Relaxed structures: P-3m1 ZrSe2(0001) on P-3m1 MgAl2C2(0001)

3 cells of ZrSe2(0001) on 4 of MgAl2C2(0001), with [01-10] along [11-20]; the film is strained by +2.4% and +2.4% in the plane and −1.2% along its normal. The learned potential PET-MAD placed the film on the substrate, for up to three pairs of terminations. DFT then relaxed up to 6 Å on each side of the interface, with the rest of the substrate held and the rest of the film rigid, and the same atoms of each slab alone.

The interface (32 Al, 32 C, 16 Mg, 24 Se and 12 Zr atoms), relaxed in r2SCAN+rVV10:
116
Lattice="6.7324 0 0 -3.3662 5.8304 0 0 0 60.48" pbc="T T F"
Al 1.682 0.975 7.598
Al 5.049 0.975 7.598
Al -0.001 3.891 7.598
Al 3.366 3.891 7.598
C 0 1.946 8.029
C 3.366 1.946 8.029
C -1.683 4.861 8.029
C 1.683 4.861 8.029
Mg 0.001 0.004 9.615
Mg 3.367 0.004 9.615
Mg -1.682 2.919 9.615
Mg 1.684 2.919 9.615
C 1.684 0.973 11.171
C 5.05 0.973 11.171
C 0.001 3.888 11.171
C 3.367 3.888 11.171
Al -0.001 1.945 11.632
Al 3.366 1.945 11.632
Al -1.684 4.86 11.632
Al 1.683 4.86 11.632
Al 1.683 0.972 13.364
Al 5.049 0.972 13.364
Al 0 3.887 13.364
Al 3.366 3.887 13.364
C 0 1.944 13.828
C 3.366 1.944 13.828
C -1.683 4.859 13.828
C 1.683 4.859 13.828
Mg 0 0 15.382
Mg 3.366 0 15.382
Mg -1.683 2.915 15.382
Mg 1.683 2.915 15.382
C 1.683 0.972 16.936
C 5.049 0.972 16.936
C 0 3.887 16.936
C 3.366 3.887 16.936
Al 0 1.944 17.4
Al 3.366 1.944 17.4
Al -1.683 4.859 17.4
Al 1.683 4.859 17.4
Al 1.683 0.972 19.124
Al 5.049 0.972 19.124
Al 0 3.887 19.124
Al 3.366 3.887 19.124
C 0 1.944 19.589
C 3.366 1.944 19.589
C -1.683 4.859 19.589
C 1.683 4.859 19.589
Mg 0 0 21.142
Mg 3.366 0 21.142
Mg -1.683 2.915 21.142
Mg 1.683 2.915 21.142
C 1.683 0.972 22.696
C 5.049 0.972 22.696
C 0 3.887 22.696
C 3.366 3.887 22.696
Al 0 1.944 23.16
Al 3.366 1.944 23.16
Al -1.683 4.859 23.16
Al 1.683 4.859 23.16
Al 1.682 0.972 24.889
Al 5.046 0.972 24.904
Al 0.001 3.886 24.905
Al 3.366 3.89 24.904
C 0.001 1.942 25.336
C 3.363 1.943 25.336
C -1.683 4.862 25.337
C 1.683 4.859 25.335
Mg 0.014 0.032 26.933
Mg 1.705 2.887 26.933
Mg -0.034 5.826 26.933
Mg -1.683 2.915 26.957
C 1.687 0.971 28.458
C 5.088 0.974 28.451
C -0.02 3.913 28.453
C 3.356 3.852 28.452
Al 1.69 4.854 28.897
Al 3.387 1.905 28.98
Al 0.031 1.966 28.979
Al -1.711 4.862 28.98
Se 3.894 1.011 31.691
Se 0.558 2.865 31.691
Se -2.746 4.878 31.69
Zr 1.691 4.862 33.215
Zr 1.691 0.975 33.321
Zr -1.675 2.918 33.265
Se 6.153 0.951 34.767
Se 2.806 2.954 34.767
Se -0.519 4.85 34.768
Se 3.937 0.975 37.806
Se 0.571 2.918 37.806
Se -2.795 4.862 37.806
Zr 1.697 0.977 39.335
Zr -1.67 2.921 39.335
Zr 1.697 4.864 39.335
Se -0.551 0.977 40.862
Se 2.816 2.921 40.862
Se -0.551 4.864 40.862
Se 3.937 0.975 43.923
Se 0.571 2.918 43.923
Se -2.795 4.862 43.923
Zr 1.697 0.977 45.452
Zr -1.67 2.921 45.452
Zr 1.697 4.864 45.452
Se -0.551 0.977 46.978
Se 2.816 2.921 46.978
Se -0.551 4.864 46.978
Se 3.936 0.983 49.998
Se 0.57 2.926 49.998
Se -2.797 4.87 49.998
Zr 1.692 0.975 51.516
Zr -1.674 2.918 51.516
Zr 1.692 4.862 51.516
Se -0.554 0.982 53.038
Se 2.813 2.925 53.038
Se -0.554 4.869 53.038

The strained slab of P-3m1 ZrSe2(0001) alone (24 Se and 12 Zr atoms), relaxed in r2SCAN+rVV10:
36
Lattice="6.7324 0 0 -3.3662 5.8304 0 0 0 34.56" pbc="T T F"
Se 3.942 0.984 6.64
Se 0.575 2.926 6.639
Se -2.792 4.871 6.638
Zr 1.697 0.978 8.16
Zr -1.671 2.922 8.159
Zr 1.697 4.865 8.159
Se -0.545 0.986 9.673
Se 2.823 2.928 9.675
Se -0.544 4.873 9.675
Se 3.945 0.973 12.689
Se 0.579 2.917 12.689
Se -2.787 4.86 12.689
Zr 1.704 0.976 14.218
Zr -1.662 2.919 14.218
Zr 1.704 4.862 14.218
Se -0.543 0.976 15.745
Se 2.823 2.919 15.745
Se -0.543 4.862 15.745
Se 3.945 0.973 18.806
Se 0.579 2.917 18.806
Se -2.787 4.86 18.806
Zr 1.704 0.976 20.335
Zr -1.662 2.919 20.335
Zr 1.704 4.862 20.335
Se -0.543 0.976 21.862
Se 2.823 2.919 21.862
Se -0.543 4.862 21.862
Se 3.944 0.981 24.881
Se 0.577 2.925 24.881
Se -2.789 4.868 24.881
Zr 1.7 0.973 26.4
Zr -1.666 2.917 26.4
Zr 1.7 4.86 26.4
Se -0.546 0.98 27.922
Se 2.82 2.923 27.922
Se -0.546 4.867 27.922
